Relaxed structures: P6/mmm YSi2(11-20) on Pnnm CaCl2(100)

5 cells of YSi2(11-20) on 5 of CaCl2(100), with [1-10-2] along [012]; the film is strained by +0.0% and −4.3% in the plane and +3.2% along its normal. The learned potential PET-MAD placed the film on the substrate, for up to three pairs of terminations. DFT then relaxed up to 6 Å on each side of the interface, with the rest of the substrate held and the rest of the film rigid, and the same atoms of each slab alone.

The interface (30 Ca, 60 Cl, 60 Si and 30 Y atoms), relaxed in r2SCAN+rVV10:
180
Lattice="-8.2848 6.4713 0 -4.1424 -12.9426 0 0 0 44.8" pbc="T T F"
Cl -4.146 -10.259 6.863
Cl -8.288 -3.788 6.863
Cl -4.146 -3.788 6.863
Cl -8.288 2.683 6.863
Cl -4.146 2.683 6.863
Ca -6.217 -9.77 8.434
Ca -10.359 -3.299 8.434
Ca -6.217 -3.299 8.434
Ca -2.074 -3.299 8.434
Ca -6.217 3.172 8.434
Cl -8.286 -8.698 9.948
Cl -4.144 -8.698 9.948
Cl -8.287 -2.227 9.948
Cl -4.144 -2.227 9.948
Cl -8.287 4.245 9.948
Cl -10.358 -5.539 9.987
Cl -6.215 -5.539 9.987
Cl -2.073 -5.539 9.987
Cl -6.215 0.932 9.987
Cl -2.073 0.932 9.987
Ca -8.287 -6.491 11.53
Ca -4.145 -6.491 11.53
Ca -8.287 -0.02 11.53
Ca -4.145 -0.02 11.53
Ca -8.287 6.452 11.53
Cl -10.356 -7.552 12.956
Cl -6.214 -7.552 12.956
Cl -10.356 -1.081 12.956
Cl -6.214 -1.081 12.956
Cl -2.071 -1.081 12.956
Cl -4.142 -10.788 13.211
Cl -8.285 -4.316 13.211
Cl -4.142 -4.316 13.211
Cl -8.285 2.155 13.211
Cl -4.142 2.155 13.211
Ca -6.214 -9.707 14.634
Ca -10.356 -3.236 14.634
Ca -6.214 -3.236 14.634
Ca -2.071 -3.236 14.634
Ca -6.214 3.236 14.634
Cl -8.285 -8.626 16.057
Cl -4.142 -8.626 16.057
Cl -8.285 -2.155 16.057
Cl -4.142 -2.155 16.057
Cl -8.285 4.316 16.057
Cl -10.356 -5.391 16.313
Cl -6.214 -5.391 16.313
Cl -2.071 -5.391 16.313
Cl -6.214 1.081 16.313
Cl -2.071 1.081 16.313
Ca -8.285 -6.471 17.736
Ca -4.142 -6.471 17.736
Ca -8.285 0 17.736
Ca -4.142 0 17.736
Ca 0 0 17.736
Cl -10.356 -7.552 19.159
Cl -6.214 -7.552 19.159
Cl -10.356 -1.081 19.159
Cl -6.214 -1.081 19.159
Cl -2.071 -1.081 19.159
Cl -4.142 -10.788 19.415
Cl -8.285 -4.316 19.415
Cl -4.142 -4.316 19.415
Cl -8.285 2.155 19.415
Cl -4.142 2.155 19.415
Ca -6.281 -9.685 20.839
Ca -10.341 -3.232 20.844
Ca -6.226 -3.211 20.786
Ca -2.044 -3.186 20.818
Ca -6.184 3.19 20.934
Cl -8.219 4.668 21.841
Cl -4.212 -8.408 21.924
Cl -8.256 -1.855 21.942
Cl -4.157 -1.94 22.004
Cl -8.309 -8.409 22.27
Cl -6.375 -5.149 22.649
Cl -1.701 -4.964 22.863
Cl -10.322 -5.022 22.96
Cl -2.29 1.475 22.968
Cl -6.199 1.309 23.22
Ca -3.969 -6.247 23.458
Ca -0.147 0.031 23.736
Ca -8.233 -0.341 24.152
Ca -4.138 -0.302 24.198
Ca -8.33 -6.453 24.288
Cl -10.535 -1.502 24.573
Cl -1.939 -1.662 24.691
Cl -6.159 -2.071 24.861
Cl -6.564 5.102 25.007
Cl -5.786 -7.243 25.087
Si -7.773 -4.884 27.376
Si -3.41 -4.145 27.428
Si -10.051 -5.311 27.489
Si -8.613 -0.926 27.496
Si -4.195 -0.102 27.471
Si -1.889 0.312 27.504
Si -9.392 2.823 27.501
Si -6.893 -8.943 27.625
Si -2.61 -7.969 27.574
Y -5.992 -2.511 27.578
Si -5.025 3.575 27.589
Y -5.207 -6.522 27.69
Y -7.58 5.186 27.65
Y -4.307 -10.312 27.848
Y -6.82 1.354 27.833
Si -6.728 -4.722 29.492
Si -4.457 -4.276 29.529
Si -5.249 -0.417 29.549
Y -8.471 -7.096 29.589
Si -11.039 -5.591 29.612
Y -9.287 -3.21 29.59
Y -2.684 -1.914 29.561
Si -7.528 -0.853 29.57
Si -0.893 0.425 29.629
Si -8.395 3.056 29.618
Si -6.116 3.5 29.649
Si -5.877 -8.608 29.681
Si -3.605 -8.146 29.679
Y -1.869 -5.79 29.657
Y -3.496 1.953 29.718
Si -7.742 -4.934 31.594
Si -3.441 -4.072 31.628
Si -8.592 -1.049 31.63
Si -4.244 -0.219 31.645
Y -4.339 -10.346 31.737
Si -6.981 -8.807 31.688
Y -5.187 -6.442 31.718
Si -9.994 -5.368 31.668
Si -1.201 -3.636 31.659
Y -6.011 -2.567 31.692
Si -10.821 -1.493 31.707
Si -1.998 0.22 31.661
Y -6.842 1.315 31.71
Si -5.06 3.692 31.687
Y -7.67 5.207 31.719
Si -5.912 -8.598 33.709
Si -3.661 -8.186 33.714
Y -8.514 -7.098 33.681
Y -1.886 -5.804 33.681
Si -11.117 -5.598 33.714
Si -6.74 -4.716 33.709
Si -4.489 -4.304 33.714
Y -9.342 -3.215 33.681
Y -2.715 -1.921 33.681
Si -7.569 -0.833 33.709
Si -5.317 -0.421 33.714
Si -0.941 0.461 33.709
Y -3.543 1.962 33.681
Si -8.397 3.05 33.709
Si -6.146 3.462 33.714
Y -4.37 -10.334 35.786
Si -6.948 -8.822 35.78
Si -2.623 -7.96 35.783
Y -5.199 -6.451 35.786
Si -10.08 -5.372 35.783
Si -7.776 -4.94 35.78
Si -3.452 -4.078 35.783
Y -6.027 -2.569 35.786
Si -8.605 -1.057 35.78
Si -4.28 -0.195 35.783
Si -1.977 0.238 35.78
Y -6.856 1.314 35.786
Si -9.433 2.826 35.78
Si -5.109 3.688 35.783
Y -7.684 5.197 35.786
Y -8.514 -7.098 37.617
Y -1.886 -5.804 37.617
Y -9.343 -3.216 37.617
Y -2.715 -1.921 37.617
Y -3.543 1.961 37.617
Si -5.945 -8.614 37.9
Si -3.624 -8.178 37.905
Si -11.081 -5.589 37.905
Si -6.774 -4.731 37.9
Si -4.453 -4.295 37.905
Si -7.602 -0.848 37.9
Si -5.281 -0.412 37.905
Si -0.974 0.446 37.9
Si -8.431 3.035 37.9
Si -6.11 3.47 37.905

The strained slab of P6/mmm YSi2(11-20) alone (60 Si and 30 Y atoms), relaxed in r2SCAN+rVV10:
90
Lattice="-8.2848 6.4713 0 -4.1424 -12.9426 0 0 0 24" pbc="T T F"
Si -6.92 -8.796 6.818
Si -2.596 -7.976 6.818
Si -10.052 -5.388 6.818
Si -7.748 -4.913 6.818
Si -3.424 -4.094 6.818
Si -8.577 -1.03 6.818
Si -4.253 -0.211 6.818
Si -1.949 0.264 6.818
Si -9.405 2.852 6.818
Si -5.081 3.672 6.818
Y -4.345 -10.328 7.108
Y -5.173 -6.445 7.108
Y -6.002 -2.562 7.108
Y -6.83 1.321 7.108
Y -7.659 5.204 7.108
Si -5.901 -8.608 8.93
Si -3.616 -8.164 8.928
Y -8.488 -7.092 8.943
Y -1.86 -5.798 8.943
Si -11.073 -5.576 8.928
Si -6.73 -4.726 8.93
Si -4.445 -4.281 8.928
Y -9.317 -3.209 8.943
Y -2.689 -1.915 8.943
Si -7.559 -0.843 8.93
Si -5.273 -0.399 8.928
Si -0.93 0.451 8.93
Y -3.518 1.968 8.943
Si -8.387 3.04 8.93
Si -6.102 3.484 8.928
Y -4.352 -10.328 11.04
Si -6.962 -8.818 10.974
Si -2.571 -7.956 10.98
Y -5.18 -6.445 11.04
Si -10.028 -5.367 10.98
Si -7.791 -4.935 10.974
Si -3.4 -4.073 10.98
Y -6.009 -2.562 11.04
Si -8.62 -1.053 10.974
Si -4.228 -0.19 10.981
Si -1.992 0.242 10.974
Y -6.837 1.32 11.04
Si -9.448 2.83 10.974
Si -5.057 3.693 10.981
Y -7.666 5.203 11.04
Si -5.897 -8.593 13.029
Si -3.645 -8.181 13.034
Y -8.499 -7.093 13.001
Y -1.871 -5.798 13.001
Si -11.102 -5.593 13.034
Si -6.725 -4.71 13.029
Si -4.474 -4.298 13.034
Y -9.327 -3.21 13.001
Y -2.699 -1.916 13.001
Si -7.554 -0.827 13.029
Si -5.302 -0.416 13.034
Si -0.926 0.467 13.029
Y -3.528 1.967 13.001
Si -8.382 3.055 13.029
Si -6.131 3.467 13.034
Y -4.355 -10.329 15.106
Si -6.933 -8.817 15.099
Si -2.608 -7.955 15.103
Y -5.184 -6.446 15.106
Si -10.065 -5.367 15.103
Si -7.761 -4.934 15.099
Si -3.437 -4.072 15.103
Y -6.012 -2.563 15.106
Si -8.589 -1.051 15.099
Si -4.265 -0.19 15.103
Si -1.962 0.243 15.099
Y -6.841 1.32 15.106
Si -9.418 2.831 15.099
Si -5.094 3.693 15.103
Y -7.669 5.202 15.106
Y -8.499 -7.093 16.936
Y -1.871 -5.799 16.936
Y -9.327 -3.21 16.936
Y -2.7 -1.916 16.936
Y -3.528 1.967 16.936
Si -5.93 -8.608 17.219
Si -3.609 -8.173 17.224
Si -11.066 -5.584 17.224
Si -6.758 -4.725 17.219
Si -4.438 -4.29 17.224
Si -7.587 -0.843 17.219
Si -5.266 -0.407 17.224
Si -0.959 0.452 17.219
Si -8.415 3.04 17.219
Si -6.095 3.476 17.224
